Relaxed structures: P4/nmm LaOF(001) on P63/mmc WS2(0001)

5 cells of LaOF(001) on 9 of WS2(0001), with [110] along [1-100]; the film is strained by −0.7% and −4.4% in the plane and +2.2% along its normal. The learned potential PET-MAD placed the film on the substrate, for up to three pairs of terminations. DFT then relaxed up to 6 Å on each side of the interface, with the rest of the substrate held and the rest of the film rigid, and the same atoms of each slab alone.

The interface (40 F, 40 La, 40 O, 72 S and 36 W atoms), relaxed in r2SCAN+rVV10:
228
Lattice="0 5.4861 0 -14.2533 -2.7431 0 0 0 60.48" pbc="T T F"
S -12.668 -1.83 6.822
S -11.085 0.913 6.822
S -7.917 0.913 6.822
S -4.75 0.913 6.822
S -1.583 0.913 6.822
S -9.501 3.656 6.822
S -6.334 3.656 6.822
S -3.166 3.656 6.822
S 0.001 3.656 6.822
W -11.086 -0.916 8.383
W -7.919 -0.916 8.383
W -12.67 1.827 8.383
W -9.503 1.827 8.383
W -6.335 1.827 8.383
W -3.168 1.827 8.383
W -0.001 1.827 8.383
W -4.752 4.57 8.383
W -1.584 4.57 8.383
S -12.669 -1.829 9.946
S -9.502 -1.829 9.946
S -11.086 0.914 9.946
S -7.918 0.914 9.946
S -4.751 0.914 9.946
S -1.584 0.914 9.946
S -6.335 3.657 9.946
S -3.167 3.657 9.946
S 0 3.657 9.946
S -11.086 -0.914 12.998
S -7.919 -0.914 12.998
S -4.751 -0.914 12.998
S -12.67 1.829 12.998
S -9.502 1.829 12.998
S -6.335 1.829 12.998
S -3.167 1.829 12.998
S 0 1.829 12.998
S -1.584 4.572 12.998
W -12.67 -1.829 14.56
W -9.502 -1.829 14.56
W -11.086 0.914 14.56
W -7.919 0.914 14.56
W -4.751 0.914 14.56
W -1.584 0.914 14.56
W -6.335 3.657 14.56
W -3.167 3.657 14.56
W 0 3.657 14.56
S -11.086 -0.914 16.122
S -7.919 -0.914 16.122
S -4.751 -0.914 16.122
S -12.67 1.829 16.122
S -9.502 1.829 16.122
S -6.335 1.829 16.122
S -3.167 1.829 16.122
S 0 1.829 16.122
S -1.584 4.572 16.122
S -12.67 -1.829 19.208
S -9.502 -1.829 19.208
S -11.086 0.914 19.208
S -7.919 0.914 19.208
S -4.751 0.914 19.208
S -1.584 0.914 19.208
S -6.335 3.657 19.208
S -3.167 3.657 19.208
S 0 3.657 19.208
W -11.086 -0.914 20.77
W -7.919 -0.914 20.77
W -4.751 -0.914 20.77
W -12.67 1.829 20.77
W -9.502 1.829 20.77
W -6.335 1.829 20.77
W -3.167 1.829 20.77
W 0 1.829 20.77
W -1.584 4.572 20.77
S -12.67 -1.829 22.332
S -9.502 -1.829 22.332
S -11.086 0.914 22.332
S -7.919 0.914 22.332
S -4.751 0.914 22.332
S -1.584 0.914 22.332
S -6.335 3.657 22.332
S -3.167 3.657 22.332
S 0 3.657 22.332
S -14.232 -0.929 25.434
S -11.067 -0.943 25.414
S -7.892 -0.928 25.417
S -12.655 1.812 25.423
S -9.48 1.804 25.411
S -6.312 1.816 25.42
S -3.139 1.808 25.424
S -4.726 4.553 25.418
S -1.559 4.551 25.431
W -12.645 -1.848 26.991
W -14.23 0.899 26.998
W -11.065 0.888 26.973
W -7.897 0.9 26.982
W -4.729 0.896 26.98
W -1.561 0.892 26.993
W -9.476 3.633 26.973
W -6.312 3.646 26.983
W -3.147 3.636 26.989
S -11.042 -0.943 28.539
S -7.903 -0.926 28.543
S -12.629 1.81 28.547
S -9.496 1.801 28.537
S -6.307 1.817 28.543
S -4.727 4.559 28.541
S -14.232 -0.93 28.557
S -3.147 1.802 28.552
S -1.573 4.548 28.56
F -8.184 2.695 30.929
F -12.244 -0.016 30.97
F -14.171 2.732 31.021
F -3.585 3.376 31.022
F -6.067 0.11 31.12
La -3.233 0.222 32.023
La -8.663 0.374 31.995
La -11.813 3.098 31.989
La -5.966 3.083 31.994
La -0.213 3.079 31.999
O -10.251 1.692 33.148
O -10.252 -1.047 33.152
O -1.715 1.652 33.168
O -7.413 -1.062 33.315
O -13.099 1.669 33.345
O -4.558 1.654 33.269
O -1.721 4.407 33.253
O -13.123 -1.074 33.356
O -7.395 1.676 33.364
O -4.559 4.419 33.389
La -11.637 0.311 34.538
La -3.119 3.01 34.543
La -8.863 3.063 34.524
La -5.983 0.306 34.623
La -0.314 0.302 34.571
F -13.111 -1.072 36.23
F -10.26 -1.072 36.231
F -7.409 -1.072 36.23
F -13.111 1.671 36.231
F -10.26 1.671 36.23
F -7.409 1.671 36.231
F -4.559 1.671 36.23
F -1.708 1.671 36.231
F -4.559 4.414 36.231
F -1.708 4.414 36.23
La -8.835 0.3 37.901
La -3.134 0.3 37.901
La -11.686 3.043 37.901
La -5.984 3.043 37.901
La -0.283 3.043 37.901
O -13.111 -1.072 39.193
O -10.261 -1.072 39.192
O -7.409 -1.072 39.193
O -13.112 1.671 39.192
O -10.26 1.671 39.193
O -7.41 1.671 39.192
O -4.559 1.671 39.193
O -1.709 1.671 39.192
O -4.56 4.414 39.192
O -1.708 4.414 39.193
La -11.685 0.3 40.484
La -5.984 0.3 40.484
La -0.283 0.3 40.484
La -8.835 3.043 40.484
La -3.133 3.043 40.484
F -13.111 -1.072 42.153
F -10.26 -1.072 42.154
F -7.409 -1.072 42.153
F -13.111 1.671 42.154
F -10.26 1.671 42.153
F -7.409 1.671 42.154
F -4.559 1.671 42.153
F -1.708 1.671 42.154
F -4.559 4.414 42.154
F -1.708 4.414 42.153
La -8.835 0.3 43.823
La -3.134 0.3 43.823
La -11.686 3.043 43.823
La -5.984 3.043 43.823
La -0.283 3.043 43.823
O -13.111 -1.072 45.115
O -10.261 -1.072 45.114
O -7.409 -1.072 45.115
O -13.112 1.671 45.114
O -10.26 1.671 45.115
O -7.41 1.671 45.114
O -4.559 1.671 45.115
O -1.709 1.671 45.114
O -4.56 4.414 45.114
O -1.708 4.414 45.115
La -11.685 0.3 46.407
La -5.984 0.3 46.407
La -0.283 0.3 46.407
La -8.835 3.043 46.407
La -3.133 3.043 46.407
F -13.111 -1.072 48.075
F -10.26 -1.072 48.076
F -7.409 -1.072 48.075
F -13.111 1.671 48.076
F -10.26 1.671 48.075
F -7.409 1.671 48.076
F -4.559 1.671 48.075
F -1.708 1.671 48.076
F -4.559 4.414 48.076
F -1.708 4.414 48.075
La -8.837 0.302 49.758
La -3.135 0.302 49.758
La -11.687 3.045 49.758
La -5.986 3.045 49.758
La -0.285 3.045 49.758
O -13.107 -1.067 50.945
O -7.406 -1.067 50.945
O -10.257 1.677 50.945
O -4.555 1.677 50.945
O -1.705 4.42 50.945
O -10.26 -1.067 51.157
O -13.11 1.676 51.157
O -7.409 1.676 51.157
O -1.708 1.676 51.157
O -4.558 4.419 51.157
La -11.688 0.303 52.364
La -5.986 0.303 52.364
La -0.285 0.303 52.364
La -8.837 3.046 52.364
La -3.135 3.046 52.364
F -13.135 -1.041 53.748
F -7.434 -1.041 53.748
F -10.284 1.703 53.748
F -4.583 1.703 53.748
F -1.732 4.446 53.748

The strained slab of P4/nmm LaOF(001) alone (40 F, 40 La and 40 O atoms), relaxed in r2SCAN+rVV10:
120
Lattice="0 5.4861 0 -14.2533 -2.7431 0 0 0 36" pbc="T T F"
F -12.183 -0.209 6.605
F -14.03 2.544 6.631
F -8.182 2.548 6.571
F -3.719 3.406 6.581
F -6.04 0.086 6.846
La -3.257 0.136 7.715
La -8.638 0.327 7.709
La -11.774 3.043 7.689
La -5.968 3.016 7.67
La -0.145 3.019 7.689
O -1.692 1.581 8.835
O -10.226 -1.105 8.878
O -10.225 1.63 8.868
O -1.701 4.333 8.922
O -7.391 -1.128 9.012
O -13.074 1.6 9.05
O -4.54 1.594 8.96
O -13.099 -1.141 9.057
O -7.375 1.617 9.078
O -4.539 4.343 9.091
La -3.088 2.935 10.23
La -8.84 3.005 10.236
La -11.612 0.246 10.252
La -5.961 0.24 10.32
La -0.303 0.235 10.256
F -13.089 -1.14 11.933
F -10.238 -1.14 11.934
F -7.387 -1.14 11.933
F -13.088 1.603 11.934
F -10.238 1.603 11.933
F -7.387 1.603 11.934
F -4.537 1.603 11.933
F -1.686 1.603 11.934
F -4.536 4.346 11.934
F -1.686 4.346 11.933
La -8.813 0.231 13.603
La -3.111 0.231 13.603
La -11.663 2.974 13.603
La -5.962 2.974 13.603
La -0.261 2.974 13.603
O -13.088 -1.14 14.895
O -10.239 -1.14 14.894
O -7.387 -1.14 14.895
O -13.09 1.603 14.894
O -10.238 1.603 14.895
O -7.388 1.603 14.894
O -4.536 1.603 14.895
O -1.687 1.603 14.894
O -4.538 4.346 14.894
O -1.686 4.346 14.895
La -11.663 0.232 16.186
La -5.962 0.232 16.186
La -0.26 0.232 16.186
La -8.812 2.975 16.186
La -3.111 2.975 16.186
F -13.089 -1.14 17.855
F -10.238 -1.14 17.856
F -7.387 -1.14 17.855
F -13.088 1.603 17.856
F -10.238 1.603 17.855
F -7.387 1.603 17.856
F -4.537 1.603 17.855
F -1.686 1.603 17.856
F -4.536 4.346 17.856
F -1.686 4.346 17.855
La -8.813 0.231 19.525
La -3.111 0.231 19.525
La -11.663 2.974 19.525
La -5.962 2.974 19.525
La -0.261 2.974 19.525
O -13.088 -1.14 20.817
O -10.239 -1.14 20.816
O -7.387 -1.14 20.817
O -13.09 1.603 20.816
O -10.238 1.603 20.817
O -7.388 1.603 20.816
O -4.536 1.603 20.817
O -1.687 1.603 20.816
O -4.538 4.346 20.816
O -1.686 4.346 20.817
La -11.663 0.232 22.109
La -5.962 0.232 22.109
La -0.26 0.232 22.109
La -8.812 2.975 22.109
La -3.111 2.975 22.109
F -13.089 -1.14 23.778
F -10.238 -1.14 23.779
F -7.387 -1.14 23.778
F -13.088 1.603 23.779
F -10.238 1.603 23.778
F -7.387 1.603 23.779
F -4.537 1.603 23.778
F -1.686 1.603 23.779
F -4.536 4.346 23.779
F -1.686 4.346 23.778
La -8.814 0.234 25.461
La -3.113 0.234 25.461
La -11.665 2.977 25.461
La -5.964 2.977 25.461
La -0.262 2.977 25.461
O -13.085 -1.135 26.648
O -7.384 -1.135 26.648
O -10.234 1.608 26.648
O -4.533 1.608 26.648
O -1.682 4.351 26.648
O -10.238 -1.135 26.859
O -13.088 1.608 26.859
O -7.387 1.608 26.859
O -1.686 1.608 26.859
O -4.536 4.351 26.859
La -11.665 0.235 28.066
La -5.964 0.235 28.066
La -0.263 0.235 28.066
La -8.815 2.978 28.066
La -3.113 2.978 28.066
F -13.113 -1.109 29.45
F -7.411 -1.109 29.45
F -10.262 1.634 29.45
F -4.561 1.634 29.45
F -1.71 4.377 29.45
